Relaxed structures: Fm-3m Pt(110) on P4/mbm Nb3B2(110)

8 cells of Pt(110) on 3 of Nb3B2(110), with [1-12] along [1-11]; the film is strained by +2.4% and −3.6% in the plane and +1.3% along its normal. The learned potential PET-MAD placed the film on the substrate, for up to three pairs of terminations. DFT then relaxed up to 6 Å on each side of the interface, with the rest of the substrate held and the rest of the film rigid, and the same atoms of each slab alone.

The interface (B36Nb54Pt72), relaxed in r2SCAN+rVV10:
162
Lattice="3.289 8.761 0 -9.867 0 0 0 0 38.4" pbc="T T F"
Nb -6.578 4.365 6.578
Nb -3.289 4.365 6.578
Nb 0 4.365 6.578
Nb -4.934 6.494 7.211
Nb -1.645 6.494 7.211
Nb 1.644 6.494 7.211
B -6.577 2.279 7.891
B -3.288 2.279 7.891
B 0.001 2.279 7.891
Nb -8.22 0.73 8.556
Nb -4.931 0.73 8.556
Nb -1.642 0.73 8.556
B -6.579 5.634 8.641
B -3.29 5.634 8.641
B -0.001 5.634 8.641
B -6.579 7.468 8.636
B -3.29 7.468 8.636
B -0.001 7.468 8.636
Nb -8.22 3.777 8.706
Nb -4.931 3.777 8.706
Nb -1.642 3.777 8.706
B -6.577 2.168 9.623
B -3.288 2.168 9.623
B 0.001 2.168 9.623
Nb -4.933 6.563 10.203
Nb -1.644 6.563 10.203
Nb 1.645 6.563 10.203
Nb -6.577 0.004 10.769
Nb -3.288 0.004 10.769
Nb 0.001 0.004 10.769
Nb -6.578 4.384 10.848
Nb -3.289 4.384 10.848
Nb 0 4.384 10.848
Nb -8.223 2.178 11.453
Nb -4.934 2.178 11.453
Nb -1.645 2.178 11.453
B -6.578 6.571 12.077
B -3.289 6.571 12.077
B 0 6.571 12.077
B -6.578 1.265 13.002
B -3.289 1.265 13.002
B 0 1.265 13.002
B -6.578 3.115 13.002
B -3.289 3.115 13.002
B 0 3.115 13.002
Nb -4.934 5.006 13.002
Nb -1.644 5.006 13.002
Nb 1.645 5.006 13.002
Nb -4.933 8.136 13.002
Nb -1.644 8.136 13.002
Nb 1.645 8.136 13.002
B -6.578 6.579 13.921
B -3.292 6.572 13.919
B 0 6.573 13.921
Nb -4.936 2.193 14.543
Nb -1.64 2.199 14.544
Nb -8.219 2.199 14.559
Nb -9.863 0.002 15.185
Nb -6.586 4.396 15.199
Nb -3.293 4.388 15.2
Nb 0.015 4.392 15.219
Nb -3.289 8.749 15.184
Nb -0.006 8.754 15.183
Nb -4.943 6.574 15.83
Nb -1.649 6.577 15.804
Nb 1.65 6.576 15.816
B -6.574 2.215 16.376
B -3.289 2.193 16.402
B 0.022 2.201 16.444
Nb -1.661 0.623 17.333
Nb -8.184 0.653 17.334
B -6.576 5.681 17.344
Nb -4.968 0.679 17.361
Nb -4.936 3.767 17.367
Nb -1.619 3.795 17.355
B -3.311 5.605 17.444
B 0.002 5.662 17.406
B -6.568 7.472 17.385
B -3.33 7.453 17.384
B 0.026 7.473 17.364
Nb -8.194 3.776 17.495
B -6.583 2.219 18.098
B 0.016 2.226 18.227
B -3.3 2.252 18.166
Nb -1.666 6.558 18.827
Nb 1.687 6.554 18.93
Nb -4.98 6.43 19.01
Pt -6.421 8.758 19.315
Pt -3.333 8.624 19.422
Pt -0.136 8.598 19.373
Pt -1.663 2.094 19.638
Nb -3.266 4.155 19.697
Nb -6.042 3.061 20.069
Nb 0.296 3.871 20.119
Pt -6.707 5.518 20.847
Pt -4.035 1.805 20.989
Pt -1.522 5.557 21.08
Pt 1.724 8.196 21.233
Pt 0.103 1.579 21.51
Pt -5.184 7.868 21.509
Pt -6.347 0.995 21.804
Pt -4.163 5.43 21.812
Pt -7.708 3.302 22.01
Pt -0.916 7.956 22.011
Pt -2.233 3.237 22.165
Pt 0.832 5.718 22.167
Pt -5.014 3.207 23.201
Pt -6.541 5.525 23.512
Pt -3.306 7.662 23.491
Pt -8.265 1.092 23.613
Pt -3.201 1.161 23.561
Pt -0.004 3.373 23.612
Pt -1.646 5.581 23.663
Pt 1.747 7.761 23.726
Pt -5.735 1.171 24.843
Pt -4.15 5.439 24.811
Pt -0.78 1.186 24.94
Pt -7.338 3.337 24.893
Pt -2.501 3.34 24.935
Pt -5.69 7.677 24.901
Pt -0.826 7.77 24.904
Pt 0.857 5.535 24.965
Pt -8.183 1.142 26.35
Pt -3.25 1.142 26.35
Pt -4.894 3.333 26.35
Pt 0.039 3.333 26.35
Pt -6.539 5.523 26.35
Pt -1.605 5.523 26.35
Pt -3.25 7.713 26.35
Pt 1.684 7.713 26.35
Pt -5.716 1.142 27.73
Pt -0.783 1.142 27.73
Pt -7.361 3.332 27.73
Pt -2.428 3.332 27.73
Pt -4.072 5.523 27.73
Pt 0.862 5.523 27.73
Pt -5.716 7.713 27.73
Pt -0.783 7.713 27.73
Pt -8.181 1.143 29.136
Pt -3.248 1.143 29.136
Pt -4.892 3.333 29.136
Pt 0.041 3.333 29.136
Pt -6.537 5.523 29.136
Pt -1.603 5.523 29.136
Pt -3.248 7.714 29.136
Pt 1.686 7.714 29.136
Pt -5.712 1.145 30.627
Pt -0.778 1.145 30.627
Pt -7.356 3.336 30.627
Pt -2.423 3.336 30.627
Pt -4.067 5.526 30.627
Pt 0.866 5.526 30.627
Pt -5.712 7.716 30.627
Pt -0.778 7.716 30.627
Pt -8.179 1.146 31.845
Pt -3.246 1.146 31.845
Pt -4.89 3.337 31.845
Pt 0.043 3.337 31.845
Pt -6.535 5.527 31.845
Pt -1.601 5.527 31.845
Pt -3.246 7.717 31.845
Pt 1.688 7.717 31.845

The strained slab of Fm-3m Pt(110) alone (Pt72), relaxed in r2SCAN+rVV10:
72
Lattice="3.289 8.761 0 -9.867 0 0 0 0 25.6" pbc="T T F"
Pt -8.192 1.163 7.358
Pt -3.259 1.163 7.358
Pt -4.903 3.353 7.358
Pt 0.03 3.353 7.358
Pt -6.548 5.543 7.358
Pt -1.614 5.544 7.358
Pt -3.259 7.734 7.358
Pt 1.675 7.734 7.358
Pt -5.727 1.163 8.539
Pt -0.793 1.163 8.538
Pt -7.371 3.353 8.539
Pt -2.438 3.353 8.538
Pt -4.082 5.544 8.538
Pt 0.852 5.544 8.539
Pt -5.726 7.734 8.538
Pt -0.793 7.734 8.539
Pt -8.196 1.164 10.056
Pt -3.262 1.164 10.056
Pt -4.906 3.354 10.056
Pt 0.027 3.354 10.056
Pt -6.551 5.545 10.056
Pt -1.618 5.545 10.056
Pt -3.262 7.735 10.056
Pt 1.672 7.735 10.056
Pt -5.73 1.164 11.395
Pt -0.796 1.164 11.395
Pt -7.374 3.354 11.395
Pt -2.441 3.354 11.395
Pt -4.085 5.545 11.395
Pt 0.848 5.545 11.395
Pt -5.73 7.735 11.395
Pt -0.796 7.735 11.395
Pt -8.197 1.164 12.807
Pt -3.263 1.164 12.807
Pt -4.908 3.354 12.807
Pt 0.026 3.354 12.807
Pt -6.552 5.545 12.807
Pt -1.619 5.545 12.807
Pt -3.263 7.735 12.807
Pt 1.67 7.735 12.807
Pt -5.73 1.164 14.187
Pt -0.796 1.164 14.187
Pt -7.374 3.354 14.187
Pt -2.441 3.354 14.187
Pt -4.085 5.544 14.187
Pt 0.848 5.544 14.187
Pt -5.73 7.734 14.187
Pt -0.796 7.734 14.187
Pt -8.194 1.164 15.593
Pt -3.261 1.164 15.593
Pt -4.905 3.355 15.593
Pt 0.028 3.355 15.593
Pt -6.55 5.545 15.593
Pt -1.616 5.545 15.593
Pt -3.261 7.735 15.593
Pt 1.673 7.735 15.593
Pt -5.725 1.167 17.084
Pt -0.791 1.167 17.084
Pt -7.369 3.357 17.084
Pt -2.436 3.357 17.084
Pt -4.08 5.548 17.084
Pt 0.853 5.548 17.084
Pt -5.725 7.738 17.084
Pt -0.791 7.738 17.084
Pt -8.193 1.168 18.302
Pt -3.259 1.168 18.302
Pt -4.904 3.358 18.302
Pt 0.03 3.358 18.302
Pt -6.548 5.548 18.302
Pt -1.615 5.548 18.302
Pt -3.259 7.739 18.302
Pt 1.674 7.739 18.302

The interface (B36Nb54Pt72), relaxed in r2SCAN+rVV10:
162
Lattice="3.289 8.761 0 -9.867 0 0 0 0 38.4" pbc="T T F"
B -6.575 2.192 6.729
B -3.286 2.192 6.729
B 0.003 2.192 6.729
Nb -8.219 0.683 7.355
Nb -4.93 0.683 7.355
Nb -1.641 0.683 7.355
Nb -8.221 3.697 7.354
Nb -4.932 3.697 7.354
Nb -1.643 3.697 7.354
B -6.577 5.697 7.571
B -3.288 5.697 7.571
B 0.001 5.697 7.571
B -6.577 7.45 7.571
B -3.288 7.45 7.571
B 0.001 7.45 7.571
B -6.578 2.19 8.429
B -3.289 2.19 8.429
B 0 2.19 8.429
Nb -4.932 6.57 8.955
Nb -1.643 6.57 8.955
Nb 1.646 6.57 8.955
Nb -6.577 0.019 9.572
Nb -3.288 0.019 9.572
Nb 0.002 0.019 9.572
Nb -6.577 4.362 9.573
Nb -3.288 4.362 9.573
Nb 0.001 4.362 9.573
Nb -8.222 2.191 10.213
Nb -4.933 2.191 10.213
Nb -1.644 2.191 10.213
B -6.578 6.571 10.873
B -3.289 6.571 10.873
B 0 6.571 10.873
B -6.578 1.265 11.782
B -3.289 1.265 11.782
B 0 1.265 11.782
B -6.578 3.115 11.782
B -3.289 3.115 11.782
B 0 3.115 11.782
Nb -4.934 5.006 11.782
Nb -1.644 5.006 11.782
Nb 1.645 5.006 11.782
Nb -4.933 8.136 11.782
Nb -1.644 8.136 11.782
Nb 1.645 8.136 11.782
B -6.578 6.571 12.707
B -3.289 6.571 12.707
B 0 6.571 12.707
Nb -8.223 2.19 13.347
Nb -4.934 2.19 13.347
Nb -1.644 2.19 13.347
Nb -3.288 0.005 13.981
Nb -6.573 4.388 13.984
Nb -3.293 4.388 13.98
Nb 0.002 4.395 13.97
Nb -3.29 8.757 13.974
Nb 3.288 8.759 13.981
Nb -4.932 6.571 14.606
Nb -1.65 6.579 14.586
Nb 1.65 6.584 14.587
B -6.575 2.198 15.231
B -0.004 2.197 15.228
B -3.297 2.205 15.256
Nb -8.232 0.632 16.144
Nb -1.655 3.765 16.146
Nb -4.935 0.637 16.163
Nb -1.654 0.645 16.185
Nb -8.22 3.768 16.154
Nb -4.933 3.773 16.194
B -6.572 5.636 16.213
B -3.297 5.629 16.203
B 0.003 5.658 16.151
B -6.557 7.534 16.204
B -3.304 7.496 16.166
B 0.001 7.54 16.17
B -6.592 2.202 17.069
B -3.3 2.219 17.121
B 0.012 2.199 17.077
Nb -1.628 6.587 17.626
Nb 1.647 6.614 17.586
Nb -4.954 6.561 17.704
Nb -3.289 8.707 18.334
Nb -0.018 4.392 18.355
Nb -3.321 0.088 18.524
Nb 0.001 0.063 18.491
Nb -6.664 4.406 18.495
Nb -3.237 4.452 18.489
Nb -1.626 2.285 18.848
Nb -8.182 2.131 18.853
Nb -5.019 2.241 18.872
Pt 0.304 6.5 19.842
Pt -6.824 6.757 20.066
Pt -2.211 7.098 20.212
Pt -4.953 4.983 20.433
Pt -1.727 0.329 20.709
Pt -6.545 0.802 20.697
Pt 0.836 3.77 20.653
Pt -3.357 2.829 20.799
Pt -9.075 0.968 21.156
Pt -4.495 7.335 21.702
Pt -4.234 0.547 21.908
Pt -5.9 2.928 21.999
Pt -2.649 5.115 21.962
Pt -1.065 2.764 22.054
Pt -7.464 5.102 22.142
Pt 0.681 7.137 22.283
Pt -6.836 0.679 23.347
Pt -8.448 2.837 23.348
Pt -1.9 7.253 23.319
Pt -6.666 7.37 23.327
Pt -0.26 4.99 23.403
Pt -5.082 5.119 23.366
Pt -1.841 0.646 23.474
Pt -3.486 2.864 23.47
Pt -4.331 7.293 24.737
Pt -9.25 0.708 24.758
Pt -4.395 0.673 24.76
Pt -6.005 2.896 24.768
Pt -1.048 2.869 24.824
Pt -7.619 5.098 24.818
Pt -2.703 5.1 24.785
Pt 0.57 7.252 24.878
Pt -6.837 0.709 26.212
Pt -1.903 0.709 26.212
Pt -8.481 2.899 26.212
Pt -3.548 2.899 26.212
Pt -5.192 5.089 26.212
Pt -0.259 5.089 26.212
Pt -6.837 7.279 26.212
Pt -1.903 7.279 26.212
Pt -9.303 0.708 27.593
Pt -4.37 0.708 27.593
Pt -6.014 2.899 27.593
Pt -1.081 2.899 27.593
Pt -7.659 5.089 27.593
Pt -2.725 5.089 27.593
Pt -4.37 7.279 27.593
Pt 0.564 7.279 27.593
Pt -6.835 0.709 28.999
Pt -1.901 0.709 28.999
Pt -8.479 2.899 28.999
Pt -3.546 2.899 28.999
Pt -5.19 5.09 28.999
Pt -0.256 5.09 28.999
Pt -6.835 7.28 28.999
Pt -1.901 7.28 28.999
Pt -9.298 0.712 30.489
Pt -4.365 0.712 30.489
Pt -6.009 2.902 30.489
Pt -1.076 2.902 30.489
Pt -7.654 5.092 30.489
Pt -2.72 5.092 30.489
Pt -4.365 7.282 30.489
Pt 0.569 7.282 30.489
Pt -6.833 0.713 31.707
Pt -1.899 0.713 31.707
Pt -8.477 2.903 31.707
Pt -3.544 2.903 31.707
Pt -5.188 5.093 31.707
Pt -0.255 5.093 31.707
Pt -6.833 7.283 31.707
Pt -1.899 7.283 31.707

The interface (B36Nb54Pt72), relaxed in r2SCAN+rVV10:
162
Lattice="3.289 8.761 0 -9.867 0 0 0 0 38.4" pbc="T T F"
Nb -8.22 2.193 6.98
Nb -4.931 2.193 6.98
Nb -1.642 2.193 6.98
Nb -6.577 0.032 7.329
Nb -3.288 0.032 7.329
Nb 0.001 0.032 7.329
Nb -6.577 4.358 7.332
Nb -3.288 4.358 7.332
Nb 0.001 4.358 7.332
Nb -4.934 6.572 8.142
Nb -1.645 6.572 8.142
Nb 1.644 6.572 8.142
B -6.578 2.191 8.699
B -3.289 2.191 8.699
B 0 2.191 8.699
Nb -8.221 0.63 9.622
Nb -4.932 0.63 9.622
Nb -1.643 0.63 9.622
Nb -8.221 3.753 9.624
Nb -4.932 3.753 9.624
Nb -1.643 3.753 9.624
B -6.579 5.633 9.572
B -3.29 5.633 9.572
B -0.001 5.633 9.572
B -6.579 7.509 9.572
B -3.29 7.509 9.572
B -0.001 7.509 9.572
B -6.578 2.19 10.543
B -3.289 2.19 10.543
B 0 2.19 10.543
Nb -4.934 6.572 11.166
Nb -1.645 6.572 11.166
Nb 1.644 6.572 11.166
Nb -6.578 4.384 11.789
Nb -3.289 4.384 11.789
Nb 0 4.384 11.789
Nb -6.578 8.757 11.788
Nb -3.289 8.757 11.788
Nb 0 8.757 11.788
Nb -8.223 2.19 12.406
Nb -4.934 2.19 12.406
Nb -1.644 2.19 12.406
B -6.578 6.571 13.046
B -3.289 6.571 13.046
B 0 6.571 13.046
B -6.583 1.26 13.982
B -3.286 1.268 13.968
B 0.007 1.271 13.976
B -6.584 3.105 13.978
B -3.291 3.109 13.97
B 0.007 3.117 13.983
Nb -4.936 4.996 13.961
Nb -1.642 4.998 13.961
Nb 1.647 4.994 13.966
Nb -4.934 8.142 13.965
Nb -1.647 8.138 13.961
Nb 1.648 8.14 13.96
B -6.577 6.566 14.875
B -3.287 6.576 14.879
B 0 6.557 14.879
Nb -4.939 2.178 15.543
Nb -1.637 2.195 15.541
Nb -8.221 2.186 15.575
Nb -3.289 4.373 16.145
Nb 0.001 8.756 16.139
Nb -9.86 0.012 16.166
Nb -6.582 4.354 16.172
Nb 0.01 4.37 16.2
Nb -3.298 8.759 16.197
Nb -4.938 6.561 16.707
Nb -1.644 6.564 16.707
Nb 1.651 6.565 16.704
B -3.288 2.183 17.338
B -6.572 2.155 17.514
B -0.002 2.213 17.517
B -6.593 5.645 18.243
B -3.309 5.651 18.237
B -6.558 7.478 18.25
B 0.022 7.477 18.233
Nb -1.65 0.606 18.341
B 0.023 5.634 18.328
B -3.313 7.492 18.33
Nb -8.292 0.591 18.431
Nb -4.879 0.574 18.386
Nb -8.152 3.773 18.445
Nb -4.922 3.751 18.366
Nb -1.695 3.783 18.397
B -3.285 2.167 19.039
B -6.538 2.126 19.401
B -0.059 2.211 19.429
Pt -4.982 6.425 19.498
Pt -1.644 6.571 19.471
Pt 1.698 6.686 19.492
Pt -0.014 4.495 20.358
Pt -3.273 8.668 20.354
Pt -0.395 0.31 20.628
Pt -3.071 0.831 20.622
Pt -3.454 3.453 20.641
Pt -6.121 3.913 20.685
Pt -8.235 2.17 20.774
Pt -3.211 5.843 21.477
Pt -0.046 7.213 21.509
Pt -1.173 2.663 21.781
Pt -5.299 1.577 21.881
Pt 1.947 5.437 21.878
Pt -5.165 7.619 21.908
Pt -0.93 5.233 22.972
Pt -5.6 5.306 23.049
Pt 2.364 7.742 23.036
Pt -2.345 7.798 22.996
Pt -2.584 0.995 23.218
Pt -7.488 1.052 23.179
Pt -3.915 3.318 23.226
Pt 0.945 3.256 23.191
Pt -0.027 7.523 24.441
Pt 0.002 1.034 24.481
Pt -6.533 3.255 24.482
Pt -3.21 5.532 24.455
Pt 1.706 5.455 24.549
Pt -4.93 1.068 24.576
Pt -1.592 3.223 24.563
Pt -4.944 7.602 24.559
Pt -7.376 1.052 25.94
Pt -2.443 1.052 25.94
Pt -4.087 3.242 25.94
Pt 0.846 3.242 25.94
Pt -5.732 5.432 25.94
Pt -0.798 5.432 25.94
Pt -2.443 7.623 25.94
Pt 2.491 7.623 25.94
Pt -4.91 1.052 27.32
Pt 0.024 1.052 27.32
Pt -6.554 3.242 27.32
Pt -1.621 3.242 27.32
Pt -3.265 5.432 27.32
Pt 1.669 5.432 27.32
Pt -4.91 7.622 27.32
Pt 0.024 7.622 27.32
Pt -7.374 1.052 28.726
Pt -2.441 1.052 28.726
Pt -4.085 3.243 28.726
Pt 0.848 3.243 28.726
Pt -5.73 5.433 28.726
Pt -0.796 5.433 28.726
Pt -2.441 7.623 28.726
Pt 2.493 7.623 28.726
Pt -4.905 1.055 30.217
Pt 0.029 1.055 30.217
Pt -6.549 3.245 30.217
Pt -1.616 3.245 30.217
Pt -3.26 5.436 30.217
Pt 1.673 5.436 30.217
Pt -4.905 7.626 30.217
Pt 0.029 7.626 30.217
Pt -7.373 1.056 31.435
Pt -2.439 1.056 31.435
Pt -4.083 3.246 31.435
Pt 0.85 3.246 31.435
Pt -5.728 5.436 31.435
Pt -0.794 5.436 31.435
Pt -2.439 7.627 31.435
Pt 2.495 7.627 31.435
